Relaxed structures: Fm-3m Pb(111) on Fm-3m SrS(100)

5 cells of Pb(111) on 3 of SrS(100), with [1-21] along [001]; the film is strained by +3.0% and −0.9% in the plane and −1.1% along its normal. The learned potential PET-MAD placed the film on the substrate, for up to three pairs of terminations. DFT then relaxed up to 6 Å on each side of the interface, with the rest of the substrate held and the rest of the film rigid, and the same atoms of each slab alone.

The interface (Pb25S18Sr18), relaxed in r2SCAN+rVV10:
61
Lattice="4.2603 4.2603 0 -8.5205 4.2603 0 0 0 43.2" pbc="T T F"
S 0.004 0.003 6.806
S -4.257 4.264 6.806
S 0.004 4.264 6.806
Sr -2.126 2.133 6.852
Sr -6.387 6.393 6.852
Sr -2.126 6.393 6.852
Sr 0.005 0.004 9.794
S -2.127 2.134 9.809
S 2.133 2.134 9.809
Sr -4.255 4.264 9.794
Sr 0.005 4.264 9.794
S -2.127 6.395 9.809
S 0 0 12.816
Sr -2.13 2.13 12.816
Sr 2.13 2.13 12.816
S -4.26 4.26 12.816
S 0 4.26 12.816
Sr -2.13 6.39 12.816
Sr 0 0 15.828
S -2.13 2.13 15.828
S 2.13 2.13 15.828
Sr -4.26 4.26 15.828
Sr 0 4.26 15.828
S -2.13 6.39 15.828
Sr -2.127 2.132 18.84
Sr 2.133 2.132 18.836
S -8.513 4.258 18.843
S -4.261 4.266 18.843
S 0.003 4.261 18.847
Sr -2.127 6.392 18.836
Sr -0.015 0.023 21.833
S -2.125 2.132 21.794
Sr -4.233 4.244 21.832
S -6.369 6.379 21.839
S -2.137 6.41 21.838
Sr 0.005 4.264 21.852
Pb -6.008 6.034 24.87
Pb -2.501 6.752 24.874
Pb -0.847 0.856 25.264
Pb -3.404 3.388 25.254
Pb 0.001 4.259 25.379
Pb -2.72 1.515 27.87
Pb 0.758 2.294 27.862
Pb -5.35 4.075 27.86
Pb -1.964 4.963 27.876
Pb -4.409 7.423 27.852
Pb -1.191 3.083 30.642
Pb 2.217 3.935 30.642
Pb -7.155 4.787 30.642
Pb -3.747 5.639 30.642
Pb -0.339 6.491 30.642
Pb -0.597 1.125 33.538
Pb -3.153 3.681 33.538
Pb 0.255 4.533 33.538
Pb -5.71 6.237 33.538
Pb -2.301 7.089 33.538
Pb -2.558 1.717 36.257
Pb 0.85 2.569 36.257
Pb -5.115 4.273 36.257
Pb -1.706 5.125 36.257
Pb -4.263 7.681 36.257

The strained slab of Fm-3m Pb(111) alone (Pb25), relaxed in r2SCAN+rVV10:
25
Lattice="4.2603 4.2603 0 -8.5205 4.2603 0 0 0 25.6" pbc="T T F"
Pb -0.868 0.81 7.339
Pb -3.425 3.365 7.339
Pb -0.017 4.219 7.339
Pb -5.979 5.922 7.339
Pb -2.571 6.774 7.339
Pb -2.792 1.427 9.981
Pb 0.615 2.279 9.981
Pb -5.348 3.983 9.981
Pb -1.941 4.835 9.981
Pb -4.497 7.391 9.981
Pb -1.267 2.962 12.788
Pb 2.141 3.814 12.788
Pb -7.232 4.666 12.788
Pb -3.823 5.518 12.788
Pb -0.415 6.37 12.788
Pb -0.674 1.003 15.684
Pb -3.23 3.559 15.684
Pb 0.178 4.412 15.684
Pb -5.786 6.116 15.684
Pb -2.378 6.968 15.684
Pb -2.635 1.596 18.403
Pb 0.773 2.448 18.403
Pb -5.191 4.152 18.403
Pb -1.783 5.004 18.403
Pb -4.339 7.56 18.403
